Relaxed structures: amorphous La47Pb25Te28 oxide

A learned potential made each cell by melting and quenching, and DFT then relaxed it at 0 K.

A cell of the glass, with its volume free (La18O59Pb10Te11), relaxed in r2SCAN+rVV10:
98
Lattice="12.4396 0 0 0 12.4396 0 0 0 12.4396" pbc="T T T"
O 3.026 3.383 0.085
La 5.5 3.009 0.179
O 10.121 3.505 0.408
Pb 11.178 11.783 0.427
La 2.245 8.294 0.462
La 3.512 11.774 0.575
O 9.342 0.508 0.753
O 4.809 7.396 0.942
La 1.065 2.262 1.053
O 6.507 4.765 1.291
O 10.847 9.743 1.341
La 7.064 0.008 1.4
Te 10.867 4.974 1.36
Te 9.006 8.832 1.524
O 4.844 1.244 1.614
O 3.721 9.665 1.601
Te 5.642 8.928 1.735
O 7.272 7.745 1.825
O 11.872 0.698 2.075
O 12.081 3.888 2.345
O 8.249 10.377 2.311
O 7.542 2.131 2.425
O 2.439 0.75 2.465
La 9.869 1.935 2.623
O 2.203 7.502 2.725
O 1.158 10.331 2.732
O 4.941 11.552 3.045
O 9.598 4.329 3.1
Pb 4.025 6.364 3.219
O 9.648 8.176 3.153
La 12.115 8.615 3.162
Pb 7.328 4.188 3.287
Te 4.079 0.736 3.48
O 5.187 8.405 3.486
La 3.098 9.702 3.965
La 0.39 12.138 4.045
O 8.955 0.084 4.186
O 12.048 6.51 4.54
Pb 9.036 10.116 4.631
O 11.236 10.265 4.596
O 2.895 12.1 4.729
Pb 1.781 2.791 4.763
O 12.154 2.066 5.104
La 11.06 4.325 5.1
O 1.161 8.662 5.124
O 9.261 2.603 5.279
Te 1.312 6.633 5.393
O 3.902 7.311 5.557
Te 8.437 1.009 5.77
O 0.982 4.57 5.886
O 4.082 9.997 6.272
O 0.582 11.778 6.374
O 2.603 1.98 6.655
Te 4.888 8.376 6.734
La 12.242 9.66 6.845
O 9.688 0.222 6.881
O 10.196 5.438 7.003
O 0.797 7.005 7.161
O 10.212 8.361 7.26
La 2.803 11.993 7.255
La 11.874 1.217 7.713
Pb 2.465 3.978 7.693
Te 9.747 6.806 8.163
O 3.984 7.968 8.305
O 0.622 3.179 8.434
O 1.466 9.768 8.482
O 7.486 2.073 8.786
O 1.233 0.293 8.941
O 11.178 11.198 8.854
Te 9.373 10.693 9.048
O 4.438 11.523 9.052
La 1.777 7.564 9.235
Te 6.451 3.554 9.263
O 10.582 2.381 9.45
O 11.215 6.618 9.37
La 6.209 0.208 10.018
O 5.126 2.467 10.055
La 11.919 4.16 10.148
O 8.693 12.056 10.154
Pb 2.187 1.882 10.294
O 1.946 4.95 10.28
O 9.634 9.364 10.324
Pb 4.734 9.662 10.347
La 0.875 10.971 10.376
O 7.443 3.998 10.794
La 9.143 1.966 11.126
O 3.132 7.205 11.066
O 0.479 8.58 11.131
O 4.765 5.054 11.321
O 0.336 2.516 11.433
O 2.84 10.078 11.378
Pb 10.956 7.743 11.454
Te 2.962 5.299 11.839
O 6.978 1.352 11.902
O 5.581 11.421 11.932
O 1.74 0.267 11.953
Pb 6.615 6.306 12.211
O 12.085 5.443 12.357

A cell of the glass, with its volume free (La18O59Pb10Te11), relaxed in r2SCAN+rVV10:
98
Lattice="12.2879 0 0 0 12.2879 0 0 0 12.2879" pbc="T T T"
Pb 5.306 10.855 0.002
La 3.908 1.974 0.124
O 2.286 12.213 0.088
O 11.615 2.101 0.424
O 1.81 3.033 0.354
La 9.248 2.15 0.601
Te 7.592 7.938 0.815
O 8.744 0.015 0.936
O 0.68 9.294 1.22
O 8.278 9.623 1.226
O 3.752 9.771 1.255
O 2.587 7.334 1.647
O 4.476 3.727 1.694
O 8.7 4.219 1.759
Pb 2.616 5.007 2.105
La 6.456 4.896 2.228
O 3.929 1.008 2.253
O 6.708 7.527 2.475
La 2.618 11.466 2.477
Te 0.806 7.998 2.579
Pb 9.68 11.269 2.588
O 10.328 1.63 2.755
Te 12.222 1.845 2.87
O 0.235 12.274 2.859
Pb 10.277 5.067 2.983
La 4.299 8.276 3.065
O 4.188 5.813 3.641
O 11.616 8.621 3.726
O 1.948 9.044 3.702
Te 6.344 11.624 3.735
O 4.518 10.752 3.803
La 4.39 2.608 3.94
O 6.483 3.543 3.967
O 8.322 12.242 4.218
O 2.031 3.444 4.301
O 9.181 6.345 4.325
O 11.994 2.025 4.747
O 5.653 0.685 4.856
La 12.182 10.557 4.937
Pb 9.638 1.698 5.112
O 6.747 10.354 5.087
O 1.925 11.822 5.142
La 7.426 7.861 5.151
O 5.119 8.062 5.23
O 12.096 5.198 5.332
O 9.519 9.213 5.519
Te 1.531 4.589 5.701
La 10.885 7.377 5.719
O 10.696 12.117 5.923
La 4.496 6.036 6.04
La 4.065 11.472 6.145
Pb 6.942 3.636 6.228
O 4.582 3.667 6.182
O 6.737 5.956 6.35
La 8.567 11.013 6.539
La 0.843 0.981 6.674
O 0.156 9.012 6.68
O 1.321 3.369 7.107
Pb 2.221 8.347 7.231
O 3.025 0.866 7.494
O 8.719 1.16 7.675
O 7.817 8.755 7.684
O 5.961 11.7 7.819
O 3.268 10.169 7.893
O 10.31 7.496 8.117
O 5.939 2.211 8.201
O 0.522 11.588 8.239
O 3.381 5.522 8.341
La 3.731 2.952 8.355
Te 10.146 0.812 8.837
O 9.761 11.242 8.812
Te 8.602 7.547 8.885
Pb 5.431 9.546 8.973
La 11.798 9.703 9.057
Te 6.403 0.653 9.22
O 1.326 8.023 9.256
Pb 1.47 5.826 9.581
La 2.571 11.892 9.624
Pb 4.791 6.273 10.011
O 4.732 0.765 10.161
O 2.286 2.179 10.207
O 6.698 10.92 10.223
O 9.07 8.652 10.305
O 9.357 1.134 10.515
O 4.945 3.905 10.473
O 0.271 0.653 10.739
O 4.007 10.087 10.666
Te 6.782 3.893 10.914
O 1.132 10.336 10.874
O 2.973 6.4 11.119
O 11.003 10.752 11.24
Te 0.622 2.559 11.261
La 8.748 10.9 11.293
La 2.546 8.642 11.874
O 6.636 5.395 12.008
Te 0.285 11.535 12.108
O 6.738 2.553 12.207
O 6.103 8.546 12.169

A cell of the glass, with its volume free (La20O62Pb10Te11), relaxed in r2SCAN+rVV10:
103
Lattice="12.3614 0 0 0 12.3614 0 0 0 12.3614" pbc="T T T"
O 7.048 5.553 0.139
La 6.86 3.23 0.404
La 8.998 0.14 0.561
La 2.863 2.579 0.649
O 0.943 4.114 0.583
O 9.004 2.457 0.657
Te 5.541 0.131 0.854
Pb 12.186 8.259 0.912
Te 11.653 4.878 1.102
O 4.496 7.446 1.397
Pb 3.805 9.604 1.373
O 5.138 1.821 1.646
O 4.121 4.796 1.563
Te 2.94 6.375 1.73
O 1.96 8.407 1.709
O 9.926 10.58 1.892
O 7.127 0.04 2.177
O 12.25 6.35 2.153
Pb 7.292 6.111 2.319
O 10.452 0.814 2.559
O 9.436 5.63 2.62
O 7.067 3.853 2.687
O 2.575 2.506 2.949
O 11.721 3.914 2.88
La 9.416 3.141 3.012
Te 10.875 11.473 3.231
La 4.776 3.26 3.554
Te 1.704 9.436 4.108
La 10.829 6.558 4.215
O 0.236 8.31 4.329
O 3.208 8.374 4.442
La 1.127 3.465 4.473
La 7.302 12.353 4.508
O 9.638 11.436 4.646
Te 4.62 6.394 4.839
O 8.754 1.898 4.851
O 3.146 4.605 4.899
O 5.741 1.767 5.035
O 5.876 7.813 5.186
O 9.587 4.671 5.482
O 5.856 5.008 5.451
O 0.094 0.276 5.566
O 12.198 5.4 5.731
O 1.852 10.136 5.897
O 5.928 11.006 5.943
Te 1.917 0.132 5.968
O 9.678 7.817 5.954
O 2.205 2.075 6.247
O 11.793 2.9 6.416
La 7.501 3.221 6.377
Pb 11.107 9.565 6.491
La 10.209 0.854 6.586
O 3.961 6.652 6.607
La 4.39 9.31 6.62
La 7.599 7.291 6.692
Pb 5.058 0.659 6.902
Te 10.791 4.42 6.945
O 7.554 0.653 7.037
La 3.822 4.112 7.149
Pb 1.403 6.66 7.131
O 9.521 3.024 7.721
O 9.732 11.1 7.663
O 5.717 2.724 7.796
O 6.376 8.855 7.796
O 1.823 12.247 7.832
O 7.766 5.293 7.939
O 1.824 4.539 8.063
La 7.415 11.002 8.136
La 0.933 2.2 8.521
O 11.622 9.038 8.626
O 11.242 1.015 8.73
O 3.328 9.066 8.853
O 3.414 2.283 9.118
O 5.232 11.279 9.168
O 4.978 4.65 9.292
O 0.852 6.723 9.333
O 8.552 8.063 9.608
La 11.092 11.145 9.631
Te 5.144 2.806 9.781
O 11.963 3.711 9.846
Te 7.687 5.359 9.833
La 11.012 7.132 9.809
O 9.535 5.239 10.105
Pb 5.18 9.212 10.066
La 3.14 12.086 10.085
La 10.077 2.639 10.177
O 7.544 3.511 10.258
Pb 1.741 8.889 10.443
La 1.43 4.956 10.577
O 8.496 10.8 10.564
O 0.93 11.168 10.601
O 1.517 1.653 11.011
Te 8.55 9.033 11.21
O 10.423 9.037 11.333
O 10.738 0.488 11.409
O 3.56 9.972 11.545
O 4.49 3.61 11.558
Pb 4.954 5.979 11.6
O 11.976 6.353 11.885
O 6.791 0.783 11.968
O 3.96 0.591 12.071
O 2.552 6.339 12.24
Pb 0.415 0.251 12.279

A cell of the glass, with its volume free (La18O59Pb10Te11), relaxed in r2SCAN+rVV10:
98
Lattice="12.1598 0 0 0 12.1598 0 0 0 12.1598" pbc="T T T"
La 6.229 1.035 0.13
O 8.174 2.316 0.168
Pb 8.215 4.634 0.155
La 5.277 7.923 0.179
O 0.513 8.918 0.15
Te 2.505 5.267 0.282
O 5.861 10.426 0.349
Pb 9.883 10.488 0.498
O 10.855 1.479 0.702
O 3.697 1.043 0.904
Te 2.164 9.382 0.865
Te 11.729 3.129 1.132
Pb 11.301 6.842 1.069
O 8.181 11.75 1.151
O 10.483 4.603 1.389
O 2.872 7.745 1.474
La 9 1.443 2.344
O 6.358 1.588 2.445
O 5.65 8.277 2.547
La 6.677 10.394 2.521
Te 3.212 0.761 2.692
O 8.85 9.202 2.891
O 11.107 2.72 3.001
O 7.907 3.631 3.038
O 4.412 11.547 3.071
O 1.173 5.377 3.234
Te 6.025 3.224 3.303
Pb 4.344 6.687 3.478
O 3.9 2.269 3.577
O 7.929 11.954 3.886
La 9.83 4.543 4.011
O 10.207 6.945 4.007
Pb 0.938 7.873 3.953
Te 1.246 3.926 4.388
Pb 11.779 11.551 4.405
Te 9.386 8.547 4.536
O 1.515 10.313 4.663
O 11.028 9.437 4.768
O 3.136 7.864 4.868
O 9.429 1.652 5.129
O 6.233 2.862 5.116
Pb 3.741 10.079 5.076
O 11.88 4.355 5.395
Te 8.008 0.496 5.619
O 2.496 4.581 5.646
O 5.325 5.923 5.8
O 9.061 5.101 6.085
O 0.62 7.446 6.089
O 8.726 11.068 6.281
O 11.593 11.606 6.612
La 4.397 3.413 6.701
Te 6.286 7.197 6.782
O 4.201 0.911 7.042
Pb 11.173 1.829 7.047
La 11.061 6.053 7.03
La 0.685 9.646 6.984
O 2.852 10.76 7.121
La 2.717 6.605 7.201
Te 2.392 0.611 7.553
O 4.819 8.062 7.581
La 8.321 3.771 7.776
O 9.144 1.329 8.12
O 6.959 6.149 8.199
Pb 6.154 0.675 8.345
O 6.085 2.893 8.271
O 10.66 3.948 8.33
O 3.996 4.989 8.275
La 9.835 10.998 8.412
O 2.53 2.391 8.451
O 10.462 7.78 8.456
O 0.746 5.917 8.562
O 2.093 8.447 8.592
La 3.776 9.837 9.178
O 11.967 10.176 9.207
O 11.902 1.374 9.306
O 8.134 9.662 9.258
O 2.42 11.999 9.3
La 0.605 3.823 9.459
La 5.555 4.767 9.999
La 8.53 7.387 9.976
La 0.157 7.811 9.994
O 8.209 4.226 10.081
O 5.075 0.218 10.222
O 5.812 9.085 10.236
La 9.783 2.022 10.524
Pb 0.239 11.81 10.632
La 3.326 1.694 10.742
O 9.955 11.749 10.706
Te 7.081 10.356 10.837
O 5.189 2.88 11.311
O 11.411 3.506 11.347
O 2.297 3.782 11.291
O 6.694 6.449 11.313
O 10.367 7.108 11.287
O 3.854 6.076 11.434
O 3.141 9.336 11.433
O 0.951 6.084 11.785
O 8.14 9.137 11.866

A cell of the glass, with its volume free (La18O58Pb9Te11), relaxed in r2SCAN+rVV10:
96
Lattice="11.9426 0 0 0 11.9426 0 0 0 11.9426" pbc="T T T"
O 9.98 9.631 0.148
O 7.503 8.443 0.159
Te 9.289 7.919 0.292
O 4.727 8.987 0.473
Pb 11.51 3.326 0.971
O 4.646 11.827 1.048
O 8.018 2.54 1.248
O 7.954 11.75 1.344
La 3.841 2.133 1.366
O 1.839 3.762 1.661
La 6.192 10.022 1.817
O 2.17 10.001 2.101
La 7.135 4.811 2.22
O 6.195 6.99 2.21
Te 1.549 8.284 2.431
La 9.918 10.611 2.372
Te 1.091 0.257 2.529
O 5.401 3.38 2.583
O 11.644 8.685 2.605
Te 7.702 1.518 2.815
O 0.168 2.009 2.893
O 9.454 0.975 3.178
O 8.156 9.331 3.412
Te 1.569 3.773 3.575
O 2.877 2.444 3.822
O 7.983 3.151 3.874
O 8.561 6.165 3.879
Pb 10.766 6.631 3.87
O 5.276 9.423 3.997
O 2.891 5.102 4.078
Pb 6.765 7.617 4.167
O 1.816 8.261 4.282
O 1.237 0.014 4.447
O 10.483 10.817 4.585
Te 4.829 11.348 4.598
La 4.792 3.652 4.909
La 10.949 1.177 5.072
O 6.043 5.722 5.053
O 4.788 1.284 5.47
O 10.574 3.497 5.534
O 10.518 7.97 5.502
La 0.417 9.898 5.568
O 6.393 11.184 5.695
La 8.401 4.58 5.751
La 8.658 10.035 5.815
O 3.536 10.735 5.834
La 2.593 6.609 5.907
O 1.129 2.827 5.967
O 0.459 5.567 6.229
O 6.99 8.106 6.299
O 9.076 0.523 6.602
O 6.68 3.449 6.579
La 2.534 1.007 6.679
Te 11.77 3.952 6.945
O 0.303 0.061 6.982
O 1.243 8.265 7.026
O 3.763 4.885 7.091
La 6.682 1.247 7.21
O 10.457 9.761 7.388
O 10.058 4.972 7.533
O 3.961 7.727 7.544
La 5.211 9.742 7.516
La 5.697 6.077 7.583
Pb 11.164 7.432 7.596
O 4.652 0.126 7.994
O 7.452 10.304 8.299
Pb 10.396 11.706 8.299
O 4.857 2.58 8.543
Pb 8.238 8.105 8.57
Pb 2.34 8.583 8.929
O 2.281 1.811 9.004
O 7.746 5.24 9.013
La 3.176 4.132 9.429
O 6.24 7.999 9.43
O 1.554 6.341 9.529
Te 4.614 1.146 9.769
Pb 9.987 4.95 9.806
O 5.2 5.291 9.762
O 4.383 10.047 9.768
O 6.591 0.956 9.888
Te 6.822 4.068 10.228
Te 0.753 1.508 10.335
O 8.686 3.171 10.408
Pb 6.538 10.3 10.408
O 9.577 7.344 10.487
O 0.919 3.333 10.825
O 4.322 2.729 11.105
La 8.661 1.093 11.401
Te 1.461 6.423 11.427
O 1.887 0.741 11.616
O 3.215 5.859 11.6
La 5.444 7.034 11.554
O 1.694 8.27 11.618
O 11.049 1.455 11.735
O 7.113 5.174 11.768
La 3.172 10.528 11.8

A cell of the glass, with its volume free (La18O59Pb10Te11), relaxed in r2SCAN+rVV10:
98
Lattice="12.171 0 0 0 12.171 0 0 0 12.171" pbc="T T T"
O 9.678 4.574 0.235
O 9.157 0.165 0.252
O 6.042 7.551 0.613
O 11.705 11.217 0.833
Te 4.35 6.844 1.064
Te 8.823 6.064 1.191
Pb 0.264 8.952 1.662
O 4.888 10.999 1.696
O 2.113 10.129 1.844
Pb 1.142 0.93 1.919
O 11.244 1.656 1.925
O 8.431 8.046 1.956
Pb 6.088 0.647 2.187
O 10.311 6.168 2.328
La 6.552 9.223 2.563
La 9.975 11.901 2.602
O 4.225 7.783 2.692
O 2.385 5.275 2.774
O 7.648 11.29 2.798
Pb 0.255 4.353 2.918
O 10.904 9.928 3.202
O 6.162 4.148 3.434
O 1.583 2.579 3.555
La 3.701 3.471 3.63
O 4.564 1.138 3.719
La 3.343 11.012 3.706
La 9.879 7.904 3.926
O 1.154 12.008 3.889
O 0.258 7.894 3.955
Te 6.075 5.861 4.181
La 2.269 6.953 4.391
O 7.503 8.44 4.686
O 9.996 0.75 4.798
O 5.711 10.434 4.9
O 2.76 9.197 5
Pb 8.46 3.478 5.112
O 4.409 5.535 5.053
Pb 0.289 9.938 5.075
O 0.508 4.947 5.215
O 7.227 5.528 5.598
O 9.886 5.795 5.627
Te 7.531 10.327 5.613
La 1.537 1.409 5.681
O 3.478 2.934 5.913
La 5.232 1.151 6.087
Pb 4.667 8.556 6.105
O 3.115 12.026 6.079
O 9.911 8.808 6.158
O 6.97 2.747 6.435
Te 11.557 5.847 6.496
Te 9.993 0.241 6.581
O 7.096 11.937 6.714
O 11.846 0.384 6.986
O 2.666 6.945 7.006
La 8.139 7.156 7.179
O 7.146 9.364 7.225
O 9.665 1.932 7.286
La 3.784 4.698 7.512
O 0.65 8.987 7.541
O 11.291 4.455 7.699
O 4.327 9.68 7.928
O 5.556 6.339 8.132
Pb 10.635 9.236 8.151
La 2.251 10.97 8.242
O 1.896 1.158 8.35
O 10.172 7.087 8.401
O 5.38 1.15 8.467
Te 1.468 7.379 8.483
La 7.705 2.462 8.698
La 11.946 2.359 8.807
O 8.032 5.017 8.813
La 5.998 11.079 8.828
O 1.794 3.953 8.889
O 5.556 3.888 9.034
O 2.966 6.112 9.549
O 2.319 8.717 9.486
O 7.181 7.515 9.631
Te 6.424 5.509 9.65
La 4.534 8.017 9.71
O 8.07 12.144 9.747
Pb 3.588 1.632 9.779
O 9.856 3.076 9.806
O 3.746 11.586 9.975
La 10.306 5.398 10.098
O 0.431 6.153 10.545
O 11.511 0.758 10.638
Te 1.687 4.762 10.632
O 5.562 9.737 10.791
O 1.185 10.872 10.769
O 0.133 3.563 10.929
Te 11.557 11.132 11.137
O 7.59 2.173 11.335
Pb 7.754 8.751 11.365
Te 7.53 0.33 11.517
O 9.202 6.976 11.729
La 10.287 2.436 12.036
O 3.396 7.954 12.084
La 3.413 10.425 12.062
